Relaxed structures from a DFT study of N2O adsorbed on Si(110), with one H on each top Si atom

They can include metastable forms and reference structures, such as a clean host or a free molecule. Learned potentials proposed many of the starting structures, and made any amorphous part.

A slab (H24N2OSi60), relaxed in r2SCAN+rVV10 with the first 24 atoms held:
87
Lattice="11.531 0 0 0 10.8715 0 0 0 27" pbc="T T F"
H 0 0.874 5
H 3.844 0.874 5
H 7.687 0.874 5
H 1.922 3.203 5
H 5.766 3.203 5
H 9.609 3.203 5
H 0 6.309 5
H 3.844 6.309 5
H 7.687 6.309 5
H 1.922 8.639 5
H 5.766 8.639 5
H 9.609 8.639 5
Si 0 0 6.214
Si 3.844 0 6.214
Si 7.687 0 6.214
Si 1.922 4.077 6.214
Si 5.766 4.077 6.214
Si 9.609 4.077 6.214
Si 0 5.436 6.214
Si 3.844 5.436 6.214
Si 7.687 5.436 6.214
Si 1.922 9.513 6.214
Si 5.766 9.513 6.214
Si 9.609 9.513 6.214
Si 0 1.36 8.128
Si 3.844 1.359 8.129
Si 7.687 1.359 8.128
Si 1.922 2.718 8.129
Si 5.766 2.718 8.129
Si 9.609 2.718 8.129
Si 0 6.795 8.129
Si 3.844 6.795 8.129
Si 7.687 6.795 8.129
Si 1.922 8.153 8.128
Si 5.766 8.154 8.129
Si 9.609 8.153 8.128
Si 0 -0.001 10.045
Si 3.844 0 10.048
Si 7.687 0 10.047
Si 1.922 4.077 10.048
Si 5.766 4.077 10.048
Si 9.609 4.077 10.048
Si 0 5.436 10.048
Si 3.844 5.436 10.048
Si 7.688 5.436 10.048
Si 1.922 9.513 10.046
Si 5.766 9.512 10.048
Si 9.609 9.513 10.046
Si 0 1.359 11.964
Si 3.844 1.358 11.969
Si 7.687 1.358 11.966
Si 1.922 2.718 11.968
Si 5.765 2.718 11.968
Si 9.608 2.718 11.968
Si 0 6.795 11.968
Si 3.844 6.794 11.968
Si 7.688 6.795 11.969
Si 1.923 8.154 11.966
Si 5.766 8.154 11.969
Si 9.61 8.155 11.966
Si 1.921 4.086 13.879
Si 5.766 4.085 13.879
Si 9.61 4.084 13.88
Si -0.001 5.429 13.88
Si 3.844 5.427 13.879
Si 7.688 5.426 13.879
Si 1.924 9.516 13.879
Si 5.766 9.521 13.879
Si 9.606 9.525 13.875
Si 0.004 10.86 13.872
Si 3.843 10.862 13.88
Si 7.684 10.868 13.88
H 0.006 0.873 15.08
H 3.842 0.864 15.093
H 7.681 0.876 15.088
H 1.921 3.211 15.092
H 5.766 3.211 15.092
H 9.611 3.208 15.092
H -0.001 6.303 15.093
H 3.844 6.301 15.092
H 7.689 6.3 15.092
H 1.923 8.638 15.087
H 5.767 8.647 15.092
H 9.609 8.64 15.082
O 9.608 10.79 17.244
N 10.614 10.182 17.349
N 0.043 9.602 17.442

A slab (H24N2OSi60), relaxed in r2SCAN+rVV10 with the first 24 atoms held:
87
Lattice="11.531 0 0 0 10.8715 0 0 0 27" pbc="T T F"
H 0 0.874 5
H 3.844 0.874 5
H 7.687 0.874 5
H 1.922 3.203 5
H 5.766 3.203 5
H 9.609 3.203 5
H 0 6.309 5
H 3.844 6.309 5
H 7.687 6.309 5
H 1.922 8.639 5
H 5.766 8.639 5
H 9.609 8.639 5
Si 0 0 6.214
Si 3.844 0 6.214
Si 7.687 0 6.214
Si 1.922 4.077 6.214
Si 5.766 4.077 6.214
Si 9.609 4.077 6.214
Si 0 5.436 6.214
Si 3.844 5.436 6.214
Si 7.687 5.436 6.214
Si 1.922 9.513 6.214
Si 5.766 9.513 6.214
Si 9.609 9.513 6.214
Si 0 1.36 8.128
Si 3.844 1.36 8.128
Si 7.687 1.359 8.129
Si 1.922 2.718 8.128
Si 5.766 2.718 8.129
Si 9.609 2.718 8.129
Si 0 6.795 8.129
Si 3.844 6.795 8.129
Si 7.687 6.795 8.129
Si 1.922 8.153 8.127
Si 5.766 8.154 8.129
Si 9.609 8.154 8.129
Si -0.001 0 10.047
Si 3.844 0 10.046
Si 7.687 0 10.048
Si 1.922 4.077 10.046
Si 5.765 4.077 10.049
Si 9.609 4.077 10.048
Si 0 5.436 10.048
Si 3.844 5.436 10.048
Si 7.687 5.436 10.049
Si 1.922 9.513 10.044
Si 5.765 9.513 10.048
Si 9.608 9.513 10.048
Si 0 1.357 11.968
Si 3.842 1.357 11.967
Si 7.687 1.359 11.968
Si 1.921 2.718 11.965
Si 5.764 2.717 11.969
Si 9.61 2.717 11.968
Si 0.001 6.797 11.967
Si 3.842 6.796 11.968
Si 7.687 6.795 11.969
Si 1.922 8.158 11.964
Si 5.765 8.154 11.969
Si 9.609 8.155 11.969
Si 1.921 4.086 13.873
Si 5.764 4.085 13.879
Si 9.61 4.086 13.878
Si 0 5.429 13.877
Si 3.842 5.428 13.879
Si 7.686 5.426 13.879
Si 1.921 9.514 13.883
Si 5.766 9.521 13.88
Si 9.609 9.522 13.881
Si 0.002 10.862 13.88
Si 3.842 10.86 13.878
Si 7.687 10.864 13.879
H 3.849 0.875 15.083
H 7.686 0.867 15.092
H 11.529 0.874 15.087
H 1.919 3.209 15.083
H 5.763 3.211 15.092
H 9.611 3.212 15.091
H 0.001 6.301 15.092
H 3.841 6.3 15.093
H 7.687 6.299 15.093
H 1.921 8.618 15.076
H 5.766 8.647 15.094
H 9.608 8.647 15.094
O 1.932 10.63 17.163
N 2.086 0.905 17.4
N 2.233 1.998 17.623

A slab (H24N2OSi60), relaxed in r2SCAN+rVV10 with the first 24 atoms held:
87
Lattice="11.531 0 0 0 10.8715 0 0 0 27" pbc="T T F"
H 0 0.874 5
H 3.844 0.874 5
H 7.687 0.874 5
H 1.922 3.203 5
H 5.766 3.203 5
H 9.609 3.203 5
H 0 6.309 5
H 3.844 6.309 5
H 7.687 6.309 5
H 1.922 8.639 5
H 5.766 8.639 5
H 9.609 8.639 5
Si 0 0 6.214
Si 3.844 0 6.214
Si 7.687 0 6.214
Si 1.922 4.077 6.214
Si 5.766 4.077 6.214
Si 9.609 4.077 6.214
Si 0 5.436 6.214
Si 3.844 5.436 6.214
Si 7.687 5.436 6.214
Si 1.922 9.513 6.214
Si 5.766 9.513 6.214
Si 9.609 9.513 6.214
Si 0 1.36 8.129
Si 3.844 1.36 8.127
Si 7.687 1.359 8.129
Si 1.922 2.718 8.129
Si 5.766 2.718 8.129
Si 9.609 2.718 8.129
Si 0 6.795 8.129
Si 3.844 6.795 8.129
Si 7.687 6.795 8.129
Si 1.922 8.153 8.128
Si 5.766 8.153 8.129
Si 9.609 8.154 8.129
Si 0 0 10.048
Si 3.844 -0.001 10.043
Si 7.687 0 10.048
Si 1.922 4.077 10.048
Si 5.765 4.077 10.048
Si 9.609 4.078 10.048
Si 0 5.436 10.048
Si 3.843 5.436 10.048
Si 7.687 5.436 10.048
Si 1.922 9.514 10.046
Si 5.766 9.512 10.048
Si 9.609 9.512 10.048
Si 0 1.36 11.967
Si 3.843 1.359 11.96
Si 7.687 1.359 11.968
Si 1.922 2.719 11.968
Si 5.765 2.718 11.967
Si 9.608 2.719 11.968
Si 0.001 6.795 11.969
Si 3.844 6.795 11.969
Si 7.687 6.795 11.968
Si 1.923 8.155 11.966
Si 5.765 8.155 11.969
Si 9.609 8.153 11.968
Si 1.922 4.082 13.881
Si 5.764 4.085 13.878
Si 9.609 4.085 13.879
Si 0.001 5.426 13.879
Si 3.842 5.428 13.881
Si 7.686 5.427 13.878
Si 1.921 9.523 13.878
Si 5.766 9.52 13.882
Si 9.608 9.521 13.878
Si 3.846 10.864 13.869
Si 7.687 10.864 13.879
Si 11.529 10.865 13.878
H 3.855 0.889 15.065
H 7.688 0.866 15.092
H 11.527 0.867 15.092
H 1.921 3.206 15.092
H 5.764 3.211 15.091
H 9.608 3.211 15.091
H 0 6.3 15.092
H 3.842 6.303 15.093
H 7.686 6.301 15.091
H 1.92 8.644 15.087
H 5.763 8.646 15.094
H 9.609 8.648 15.092
O 2.124 1.007 17.408
N 2.759 0.014 17.46
N 3.367 9.939 17.504

A slab (H24N2OSi60), relaxed in r2SCAN+rVV10 with the first 24 atoms held:
87
Lattice="11.531 0 0 0 10.8715 0 0 0 27" pbc="T T F"
H 0 0.874 5
H 3.844 0.874 5
H 7.687 0.874 5
H 1.922 3.203 5
H 5.766 3.203 5
H 9.609 3.203 5
H 0 6.309 5
H 3.844 6.309 5
H 7.687 6.309 5
H 1.922 8.639 5
H 5.766 8.639 5
H 9.609 8.639 5
Si 0 0 6.214
Si 3.844 0 6.214
Si 7.687 0 6.214
Si 1.922 4.077 6.214
Si 5.766 4.077 6.214
Si 9.609 4.077 6.214
Si 0 5.436 6.214
Si 3.844 5.436 6.214
Si 7.687 5.436 6.214
Si 1.922 9.513 6.214
Si 5.766 9.513 6.214
Si 9.609 9.513 6.214
Si 0.002 1.362 8.124
Si 3.847 1.359 8.13
Si 7.682 1.36 8.13
Si 1.925 2.717 8.125
Si 5.764 2.724 8.137
Si 9.608 2.715 8.125
Si 0.001 6.798 8.125
Si 3.846 6.79 8.137
Si 7.684 6.795 8.126
Si 1.927 8.153 8.129
Si 5.763 8.154 8.131
Si 9.607 8.151 8.124
Si 1.923 4.078 10.04
Si 9.608 4.079 10.038
Si 0.001 5.435 10.038
Si 7.686 5.436 10.042
Si 1.929 9.514 10.047
Si 9.607 9.52 10.032
Si 0.003 10.864 10.031
Si 7.681 10.87 10.048
Si 3.848 0.006 10.055
Si 5.765 4.079 10.066
Si 3.844 5.436 10.067
Si 5.762 9.506 10.056
Si 11.528 1.349 11.943
Si 1.914 2.708 11.946
Si 9.611 2.705 11.944
Si -0.001 6.808 11.944
Si 7.696 6.806 11.95
Si 9.613 8.165 11.944
Si 3.847 1.363 11.981
Si 7.683 1.354 11.971
Si 5.764 2.733 11.999
Si 3.843 6.779 12.003
Si 5.761 8.149 11.984
Si 1.927 8.16 11.971
Si 1.823 4.061 13.847
Si 9.646 4.069 13.843
Si 7.79 5.449 13.848
Si 11.5 5.443 13.843
Si 11.523 0.003 13.862
Si 1.911 9.538 13.88
Si 5.765 9.521 13.891
Si 9.618 9.511 13.862
Si 7.698 10.848 13.881
Si 3.843 10.867 13.89
Si 6.07 3.915 14.027
Si 3.542 5.596 14.034
O 4.81 4.76 14.649
H 6.426 2.885 15.041
H 3.18 6.624 15.047
H 7.727 0.827 15.107
H 3.845 0.875 15.099
H 11.511 0.883 15.071
H 1.808 3.206 15.074
H 9.636 3.22 15.073
H 7.793 6.293 15.083
H 11.51 6.292 15.073
H 5.761 8.643 15.102
H 9.63 8.632 15.071
H 1.882 8.688 15.106
N 3.671 3.778 17.442
N 4.358 2.929 17.471

A slab (H24N2OSi60), relaxed in r2SCAN+rVV10 with the first 24 atoms held:
87
Lattice="11.531 0 0 0 10.8715 0 0 0 27" pbc="T T F"
H 0 0.874 5
H 3.844 0.874 5
H 7.687 0.874 5
H 1.922 3.203 5
H 5.766 3.203 5
H 9.609 3.203 5
H 0 6.309 5
H 3.844 6.309 5
H 7.687 6.309 5
H 1.922 8.639 5
H 5.766 8.639 5
H 9.609 8.639 5
Si 0 0 6.214
Si 3.844 0 6.214
Si 7.687 0 6.214
Si 1.922 4.077 6.214
Si 5.766 4.077 6.214
Si 9.609 4.077 6.214
Si 0 5.436 6.214
Si 3.844 5.436 6.214
Si 7.687 5.436 6.214
Si 1.922 9.513 6.214
Si 5.766 9.513 6.214
Si 9.609 9.513 6.214
Si 0.002 1.362 8.124
Si 3.846 1.359 8.131
Si 7.682 1.36 8.129
Si 1.925 2.718 8.126
Si 5.764 2.724 8.138
Si 9.608 2.716 8.125
Si 0.002 6.798 8.125
Si 3.846 6.79 8.137
Si 7.684 6.795 8.125
Si 1.927 8.153 8.129
Si 5.763 8.154 8.131
Si 9.607 8.151 8.124
Si 7.681 -0.001 10.047
Si 1.923 4.077 10.042
Si 9.608 4.078 10.038
Si 0.002 5.434 10.038
Si 7.686 5.436 10.041
Si 1.928 9.514 10.047
Si 9.607 9.521 10.031
Si 0.003 10.864 10.031
Si 3.848 0.007 10.056
Si 5.766 4.078 10.067
Si 3.844 5.435 10.066
Si 5.762 9.507 10.055
Si 11.528 1.348 11.944
Si 1.914 2.707 11.95
Si 9.611 2.705 11.944
Si -0.001 6.808 11.944
Si 7.695 6.806 11.948
Si 9.613 8.164 11.943
Si 3.848 1.364 11.984
Si 7.683 1.353 11.971
Si 5.766 2.733 12.003
Si 3.845 6.782 11.999
Si 1.926 8.16 11.971
Si 5.763 8.15 11.982
Si 1.821 4.064 13.849
Si 9.642 4.069 13.843
Si 11.496 5.444 13.843
Si 7.788 5.451 13.848
Si 11.523 0.002 13.863
Si 1.912 9.537 13.881
Si 5.766 9.518 13.891
Si 9.618 9.51 13.862
Si 7.698 10.847 13.881
Si 3.844 10.864 13.891
Si 6.068 3.917 14.033
Si 3.539 5.599 14.026
O 4.801 4.757 14.644
H 6.426 2.888 15.048
H 3.183 6.628 15.042
H 7.728 0.826 15.107
H 3.847 0.871 15.102
H 11.511 0.882 15.071
H 1.819 3.22 15.083
H 9.632 3.22 15.073
H 7.801 6.304 15.076
H 11.506 6.293 15.073
H 5.763 8.639 15.101
H 9.63 8.629 15.07
H 1.882 8.686 15.107
N 5.904 5.704 17.456
N 5.255 6.581 17.513

A slab (H24N2OSi60), relaxed in r2SCAN+rVV10 with the first 24 atoms held:
87
Lattice="11.531 0 0 0 10.8715 0 0 0 27" pbc="T T F"
H 0 0.874 5
H 3.844 0.874 5
H 7.687 0.874 5
H 1.922 3.203 5
H 5.766 3.203 5
H 9.609 3.203 5
H 0 6.309 5
H 3.844 6.309 5
H 7.687 6.309 5
H 1.922 8.639 5
H 5.766 8.639 5
H 9.609 8.639 5
Si 0 0 6.214
Si 3.844 0 6.214
Si 7.687 0 6.214
Si 1.922 4.077 6.214
Si 5.766 4.077 6.214
Si 9.609 4.077 6.214
Si 0 5.436 6.214
Si 3.844 5.436 6.214
Si 7.687 5.436 6.214
Si 1.922 9.513 6.214
Si 5.766 9.513 6.214
Si 9.609 9.513 6.214
Si 0.002 1.362 8.125
Si 3.846 1.354 8.137
Si 7.684 1.36 8.126
Si 1.927 2.717 8.129
Si 5.763 2.718 8.131
Si 9.607 2.715 8.124
Si 0.002 6.798 8.124
Si 3.847 6.795 8.13
Si 7.682 6.796 8.13
Si 1.925 8.153 8.125
Si 5.764 8.159 8.137
Si 9.608 8.151 8.125
Si 0.001 -0.001 10.038
Si 7.686 0 10.042
Si 1.929 4.078 10.047
Si 9.607 4.085 10.032
Si 0.003 5.428 10.031
Si 7.681 5.435 10.048
Si 1.923 9.513 10.04
Si 9.608 9.515 10.038
Si 3.844 0 10.067
Si 5.762 4.07 10.056
Si 3.848 5.442 10.055
Si 5.765 9.514 10.066
Si -0.001 1.372 11.944
Si 9.613 2.729 11.944
Si 11.528 6.784 11.943
Si 1.914 8.143 11.946
Si 9.611 8.141 11.944
Si 3.843 1.343 12.003
Si 7.696 1.37 11.95
Si 1.927 2.724 11.971
Si 5.761 2.713 11.984
Si 3.847 6.799 11.981
Si 7.683 6.79 11.971
Si 5.764 8.168 12
Si 7.79 0.013 13.849
Si 11.5 0.008 13.843
Si 1.823 9.496 13.847
Si 9.646 9.505 13.843
Si 1.911 4.102 13.88
Si 5.765 4.085 13.891
Si 9.618 4.075 13.862
Si 3.843 5.431 13.89
Si 7.698 5.413 13.881
Si 11.523 5.439 13.862
Si 3.542 0.161 14.034
Si 6.07 9.351 14.027
O 4.811 10.196 14.649
H 3.18 1.189 15.047
H 6.426 8.321 15.042
H 7.793 0.857 15.083
H 11.51 0.856 15.073
H 5.762 3.207 15.102
H 9.63 3.196 15.071
H 1.882 3.252 15.107
H 3.845 6.311 15.099
H 7.727 6.263 15.107
H 11.511 6.319 15.07
H 1.808 8.642 15.074
H 9.636 8.655 15.073
N 3.67 9.236 17.445
N 4.346 8.378 17.48
